Relaxed surfaces of Li2Ni12P7 (P-6)

Miller indices refer to the conventional cell with roughly a = 9.0 Å, c = 3.6 Å. A slab's termination, or an adsorbate's site, needn't be the most stable one. Unless it was free, the lattice is the bulk crystal's, which may come from another functional.

A (10-10) slab (4 Li, 24 Ni and 14 P atoms), relaxed in r2SCAN with the first 21 atoms held:
42
Lattice="3.5166 0 0 0 8.9319 0 0 0 28.3656" pbc="T T F"
P 0 3.063 5.814
Ni 1.758 1.335 6.037
P 0 0.027 6.402
Ni 1.758 7.713 6.366
Ni 0 5.197 6.526
Ni 1.758 3.615 7.152
P 1.758 5.836 7.628
Ni 0 1.883 7.711
Ni 0 7.245 7.973
Ni 1.758 0.136 8.714
P 1.758 2.366 9.013
Li 0 4.466 9.337
Ni 1.758 6.766 9.726
P 0 8.166 9.993
Ni 0 1.401 10.119
Ni 1.758 2.979 11.135
P 1.758 5.239 11.3
Ni 0 6.675 11.601
Li 1.758 0 11.916
P 0 2.048 12.214
Ni 0 4.284 12.35
Ni 1.758 5.897 13.499
P 0 7.658 13.543
Ni 1.758 2.914 13.775
Ni 0 0.856 14.037
P 0 4.472 14.485
Ni 1.758 8.125 14.911
P 1.758 1.321 15.428
Ni 0 6.422 15.401
Ni 0 2.702 15.72
Ni 1.758 4.645 16.153
P 1.758 6.841 16.773
Li 0 0.018 17.141
Ni 1.758 2.319 17.459
P 0 3.702 17.7
Ni 0 5.867 17.842
Ni 1.758 7.35 18.918
Ni 0 2.042 19.094
P 1.758 0.802 19.245
Li 1.758 4.565 19.544
Ni 0 8.679 19.881
P 0 6.488 19.973

A (10-10) slab (4 Li, 24 Ni and 14 P atoms), relaxed in r2SCAN with the first 21 atoms held:
42
Lattice="3.5166 0 0 0 8.9319 0 0 0 28.3656" pbc="T T F"
P 0 6.476 5.891
Ni 0 8.667 5.982
Li 1.758 4.552 6.314
P 1.758 0.789 6.619
Ni 0 2.031 6.765
Ni 1.758 7.338 6.947
Ni 0 5.855 8.021
P 0 3.688 8.159
Ni 1.758 2.295 8.405
Li 0 0.001 8.729
P 1.758 6.831 9.095
Ni 1.758 4.616 9.673
Ni 0 2.7 10.142
P 1.758 1.313 10.444
Ni 0 6.414 10.457
Ni 1.758 8.119 10.979
P 0 4.466 11.371
Ni 0 0.856 11.838
Ni 1.758 2.92 12.09
P 0 7.65 12.325
Ni 1.758 5.861 12.35
Ni 0 4.296 13.517
P 0 2.067 13.622
Li 1.758 0.004 13.947
Ni 0 6.684 14.29
P 1.758 5.242 14.58
Ni 1.758 2.994 14.738
Ni 0 1.41 15.688
P 0 8.173 15.888
Ni 1.758 6.709 16.193
Li 0 4.469 16.554
P 1.758 2.361 16.837
Ni 1.758 0.129 17.12
Ni 0 7.237 17.912
Ni 0 1.862 18.127
P 1.758 5.819 18.266
Ni 1.758 3.596 18.712
Ni 0 5.174 19.355
P 0 0.023 19.469
Ni 1.758 7.711 19.509
Ni 1.758 1.33 19.818
P 0 3.03 20.042

A (10-10) slab with F added as an adsorbate (1 F, 8 Li, 48 Ni and 28 P atoms), relaxed in r2SCAN with the first 42 atoms held:
85
Lattice="7.0331 0 0 0 8.9319 0 0 0 28.3656" pbc="T T F"
P 0 3.063 5.814
P 3.517 3.063 5.814
Ni 1.758 1.335 6.037
Ni 5.275 1.335 6.037
P 0 0.027 6.402
P 3.517 0.027 6.402
Ni 1.758 7.713 6.366
Ni 5.275 7.713 6.366
Ni 0 5.197 6.526
Ni 3.517 5.197 6.526
Ni 1.758 3.615 7.152
Ni 5.275 3.615 7.152
P 1.758 5.836 7.628
P 5.275 5.836 7.628
Ni 0 1.883 7.711
Ni 3.517 1.883 7.711
Ni 0 7.245 7.973
Ni 3.517 7.245 7.973
Ni 1.758 0.136 8.714
Ni 5.275 0.136 8.714
P 1.758 2.366 9.013
P 5.275 2.366 9.013
Li 0 4.466 9.337
Li 3.517 4.466 9.337
Ni 1.758 6.766 9.726
Ni 5.275 6.766 9.726
P 0 8.166 9.993
P 3.517 8.166 9.993
Ni 0 1.401 10.119
Ni 3.517 1.401 10.119
Ni 1.758 2.979 11.135
Ni 5.275 2.979 11.135
P 1.758 5.239 11.3
P 5.275 5.239 11.3
Ni 0 6.675 11.601
Ni 3.517 6.675 11.601
Li 1.758 0 11.916
Li 5.275 0 11.916
P 0 2.048 12.214
P 3.517 2.048 12.214
Ni 0 4.284 12.35
Ni 3.517 4.284 12.35
Ni 1.756 5.894 13.496
Ni 5.277 5.894 13.496
P 0 7.658 13.54
P 3.517 7.66 13.539
Ni 1.763 2.912 13.778
Ni 5.271 2.912 13.778
Ni 0 0.853 14.033
Ni 3.517 0.858 14.043
P 0 4.471 14.483
P 3.517 4.46 14.49
Ni 1.759 8.123 14.905
Ni 5.274 8.123 14.905
P 1.756 1.32 15.433
P 5.277 1.32 15.433
Ni 0 6.42 15.397
Ni 3.517 6.418 15.39
Ni 0 2.701 15.713
Ni 3.517 2.699 15.744
Ni 1.758 4.637 16.143
Ni 5.275 4.637 16.143
P 1.757 6.831 16.766
P 5.276 6.831 16.766
Li 0 0.042 17.146
Li 3.517 0.013 17.111
Ni 1.737 2.317 17.465
Ni 5.296 2.317 17.465
P 0 3.703 17.691
P 3.517 3.713 17.734
Ni 0 5.861 17.839
Ni 3.517 5.875 17.835
Ni 1.773 7.365 18.897
Ni 5.26 7.365 18.897
Ni 3.517 2.04 19.078
P 1.752 0.822 19.218
P 5.281 0.822 19.218
Ni 0 2.155 19.241
Ni 0 8.718 19.839
P 0 6.573 19.928
Ni 3.517 8.68 19.857
P 3.517 6.458 19.966
Li 1.466 4.437 20.198
Li 5.567 4.437 20.198
F 0 3.549 20.758

A (10-10) slab (8 Li, 48 Ni and 28 P atoms), relaxed in r2SCAN with the first 42 atoms held:
84
Lattice="7.0331 0 0 0 8.9319 0 0 0 28.3656" pbc="T T F"
P 0 3.063 5.814
P 3.517 3.063 5.814
Ni 1.758 1.335 6.037
Ni 5.275 1.335 6.037
P 0 0.027 6.402
P 3.517 0.027 6.402
Ni 1.758 7.713 6.366
Ni 5.275 7.713 6.366
Ni 0 5.197 6.526
Ni 3.517 5.197 6.526
Ni 1.758 3.615 7.152
Ni 5.275 3.615 7.152
P 1.758 5.836 7.628
P 5.275 5.836 7.628
Ni 0 1.883 7.711
Ni 3.517 1.883 7.711
Ni 0 7.245 7.973
Ni 3.517 7.245 7.973
Ni 1.758 0.136 8.714
Ni 5.275 0.136 8.714
P 1.758 2.366 9.013
P 5.275 2.366 9.013
Li 0 4.466 9.337
Li 3.517 4.466 9.337
Ni 1.758 6.766 9.726
Ni 5.275 6.766 9.726
P 0 8.166 9.993
P 3.517 8.166 9.993
Ni 0 1.401 10.119
Ni 3.517 1.401 10.119
Ni 1.758 2.979 11.135
Ni 5.275 2.979 11.135
P 1.758 5.239 11.3
P 5.275 5.239 11.3
Ni 0 6.675 11.601
Ni 3.517 6.675 11.601
Li 1.758 0 11.916
Li 5.275 0 11.916
P 0 2.048 12.214
P 3.517 2.048 12.214
Ni 0 4.284 12.35
Ni 3.517 4.284 12.35
Ni 1.758 5.892 13.501
Ni 5.275 5.892 13.501
P 0 7.655 13.544
P 3.517 7.655 13.544
Ni 1.758 2.912 13.775
Ni 5.275 2.912 13.775
Ni 0 0.854 14.038
Ni 3.517 0.854 14.038
P 0 4.468 14.488
P 3.517 4.468 14.488
Ni 1.758 8.122 14.912
Ni 5.275 8.122 14.912
P 1.758 1.318 15.428
P 5.275 1.318 15.428
Ni 0 6.418 15.405
Ni 3.517 6.418 15.406
Ni 0 2.699 15.723
Ni 3.517 2.699 15.723
Ni 1.759 4.64 16.166
Ni 5.275 4.64 16.166
P 1.758 6.835 16.777
P 5.275 6.835 16.777
Li 0 0.004 17.142
Li 3.517 0.008 17.141
Ni 1.758 2.311 17.461
Ni 5.275 2.311 17.461
P 0 3.696 17.703
P 3.517 3.695 17.703
Ni 0 5.861 17.846
Ni 3.517 5.859 17.847
Ni 1.758 7.342 18.924
Ni 5.275 7.342 18.924
Ni 0 2.034 19.098
Ni 3.517 2.032 19.095
P 1.758 0.794 19.249
P 5.275 0.794 19.249
Li 1.759 4.573 19.55
Li 5.274 4.573 19.55
Ni 0 8.672 19.888
Ni 3.517 8.673 19.886
P 0 6.479 19.978
P 3.517 6.48 19.978
